Relaxed surfaces of As2Ga4O9 (Pbam)

Miller indices refer to the conventional cell with roughly a = 7.9 Å, b = 8.1 Å, c = 5.8 Å. A slab's termination, or an adsorbate's site, needn't be the most stable one. Unless it was free, the lattice is the bulk crystal's, which may come from another functional.

A (010) slab with H added as an adsorbate (4 As, 8 Ga, 1 H and 18 O atoms, net moment 1 μB), relaxed in r2SCAN with the first 9 atoms held:
31
Lattice="5.7711 0 0 0 7.9018 0 0 0 22.9556" pbc="T T F"
As 5.77 5.876 5.678
O 1.298 6.927 6.113
O 4.461 6.916 6.1
Ga 2.881 6.701 6.982
O 5.768 4.72 7.282
O 2.881 4.832 7.343
Ga 1.46 4.019 8.278
Ga 4.307 4.023 8.274
O 2.894 7.669 8.499
O 2.882 2.892 8.866
O 5.729 2.879 8.978
Ga 2.89 1.169 9.528
As 0.052 6.488 9.834
O 1.37 5.178 9.888
O 4.419 5.268 9.854
O 4.475 1.124 10.67
O 1.61 1.226 10.821
As 5.421 2.708 10.767
Ga 2.91 5.208 10.974
H 2.187 2.956 11.438
O 0.082 6.771 11.609
O 2.609 3.654 11.999
O 2.982 6.706 11.981
Ga 1.575 0.108 12.272
Ga 4.412 0.064 12.286
O 0.103 0.739 13.333
O 3.017 0.894 13.272
Ga 2.94 2.695 13.641
O 4.622 3.121 14.147
O 1.419 2.927 14.581
As 5.766 1.963 14.812

A (010) slab with H added as an adsorbate (4 As, 8 Ga, 1 H and 18 O atoms, net moment 1 μB), relaxed in r2SCAN with the first 9 atoms held:
31
Lattice="5.7711 0 0 0 7.9018 0 0 0 22.9556" pbc="T T F"
As 5.77 5.876 5.678
O 1.298 6.927 6.113
O 4.461 6.916 6.1
Ga 2.881 6.701 6.982
O 5.768 4.72 7.282
O 2.881 4.832 7.343
Ga 1.46 4.019 8.278
Ga 4.307 4.023 8.274
O 2.894 7.669 8.499
O 2.894 2.881 8.811
O 0.009 2.826 8.947
Ga 2.98 1.195 9.503
O 1.34 5.208 9.821
As 5.733 6.43 9.82
O 4.406 5.168 9.889
O 1.415 1.167 10.638
O 4.462 1.171 10.643
As 5.731 2.381 10.704
Ga 2.835 5.173 10.967
O 0.092 6.686 11.61
O 2.768 3.637 11.839
O 2.919 6.777 11.856
Ga 1.503 0.065 12.136
Ga 4.487 7.309 12.892
O 0.167 0.741 13.304
O 2.961 0.921 13.319
Ga 3.001 2.914 13.429
O 4.689 3.134 14.083
H 2.696 0.707 14.226
O 1.548 2.897 14.549
As 0.066 2.013 14.758

A (010) slab with H added as an adsorbate (4 As, 8 Ga, 1 H and 18 O atoms, net moment 1 μB), relaxed in r2SCAN with the first 9 atoms held:
31
Lattice="5.7711 0 0 0 7.9018 0 0 0 22.9556" pbc="T T F"
As 5.77 5.876 5.678
O 1.298 6.927 6.113
O 4.461 6.916 6.1
Ga 2.881 6.701 6.982
O 5.768 4.72 7.282
O 2.881 4.832 7.343
Ga 1.46 4.019 8.278
Ga 4.307 4.023 8.274
O 2.894 7.669 8.499
O 2.887 2.85 8.775
O 0 2.816 8.947
Ga 2.888 1.192 9.524
As 5.764 6.52 9.517
O 1.344 5.282 9.775
O 4.415 5.278 9.781
O 1.349 1.195 10.691
O 4.423 1.206 10.697
As 0.006 2.482 10.723
Ga 2.877 5.378 10.914
O 2.851 3.787 11.698
O 2.89 6.973 11.852
Ga 1.479 0.284 12.411
Ga 4.304 0.284 12.41
O 0.006 6.929 12.63
H 0.004 5.974 12.795
O 0.007 1.403 13.054
O 2.892 1.176 13.28
Ga 2.883 3.096 13.362
O 1.32 3.533 14.207
O 4.464 3.547 14.165
As 5.766 2.497 14.631

A (010) slab with H added as an adsorbate (4 As, 8 Ga, 1 H and 18 O atoms, net moment 1 μB), relaxed in r2SCAN with the first 9 atoms held:
31
Lattice="5.7711 0 0 0 7.9018 0 0 0 22.9556" pbc="T T F"
As 5.77 5.876 5.678
O 1.298 6.927 6.113
O 4.461 6.916 6.1
Ga 2.881 6.701 6.982
O 5.768 4.72 7.282
O 2.881 4.832 7.343
Ga 1.46 4.019 8.278
Ga 4.307 4.023 8.274
O 2.894 7.669 8.499
O 2.888 2.866 8.788
O 0.003 2.811 8.958
Ga 2.891 1.197 9.489
O 1.361 5.181 9.836
As 5.764 6.421 9.792
O 4.403 5.16 9.857
O 1.359 1.18 10.64
O 4.411 1.196 10.652
As 0.009 2.412 10.706
Ga 2.877 5.25 10.979
O 0.001 6.713 11.525
O 2.755 3.75 11.908
O 2.888 6.859 11.856
Ga 1.449 0.133 12.308
Ga 4.345 0.108 12.302
O 0.006 0.726 13.231
O 2.903 1.041 13.192
Ga 2.978 2.844 13.418
H 0.836 3.933 13.61
O 1.277 3.365 14.262
O 4.348 3.399 14.497
As 5.642 2.649 15.368

A (010) slab with H added as an adsorbate (4 As, 8 Ga, 1 H and 18 O atoms, net moment 1 μB), relaxed in r2SCAN with the first 9 atoms held:
31
Lattice="5.7711 0 0 0 7.9018 0 0 0 22.9556" pbc="T T F"
As 5.77 5.876 5.678
O 1.298 6.927 6.113
O 4.461 6.916 6.1
Ga 2.881 6.701 6.982
O 5.768 4.72 7.282
O 2.881 4.832 7.343
Ga 1.46 4.019 8.278
Ga 4.307 4.023 8.274
O 2.894 7.669 8.499
O 2.885 2.849 8.771
O 0 2.816 8.946
Ga 2.887 1.192 9.523
As 5.765 6.518 9.528
O 1.347 5.283 9.774
O 4.417 5.278 9.778
O 1.347 1.199 10.689
O 4.424 1.202 10.692
As 0.002 2.481 10.722
Ga 2.881 5.379 10.912
O 2.869 3.791 11.7
O 2.886 6.975 11.845
Ga 1.473 0.285 12.408
Ga 4.302 0.285 12.407
H -0.001 5.969 12.685
O 0.001 6.936 12.666
O 0.003 1.409 13.049
O 2.888 1.177 13.273
Ga 2.884 3.097 13.364
O 1.319 3.532 14.199
O 4.462 3.544 14.169
As 5.767 2.495 14.629

A (010) slab (4 As, 8 Ga and 18 O atoms), relaxed in r2SCAN with the first 9 atoms held:
30
Lattice="5.7711 0 0 0 7.9018 0 0 0 22.9556" pbc="T T F"
As 5.77 5.876 5.678
O 1.298 6.927 6.113
O 4.461 6.916 6.1
Ga 2.881 6.701 6.982
O 5.768 4.72 7.282
O 2.881 4.832 7.343
Ga 1.46 4.019 8.278
Ga 4.307 4.023 8.274
O 2.894 7.669 8.499
O 2.885 2.861 8.775
O 5.77 2.801 8.95
Ga 2.886 1.197 9.49
As 5.769 6.397 9.806
O 1.35 5.153 9.864
O 4.419 5.152 9.864
O 1.346 1.15 10.629
O 4.424 1.152 10.631
As 0 2.407 10.699
Ga 2.884 5.122 11.012
O 5.77 6.746 11.571
O 2.883 3.558 11.805
O 2.885 6.759 11.81
Ga 1.463 0.061 12.245
Ga 4.308 0.061 12.245
O 2.885 0.917 13.139
O 0 0.762 13.225
Ga 2.886 2.769 13.427
O 1.304 3.052 14.289
O 4.471 3.055 14.281
As -0.001 2.027 14.763
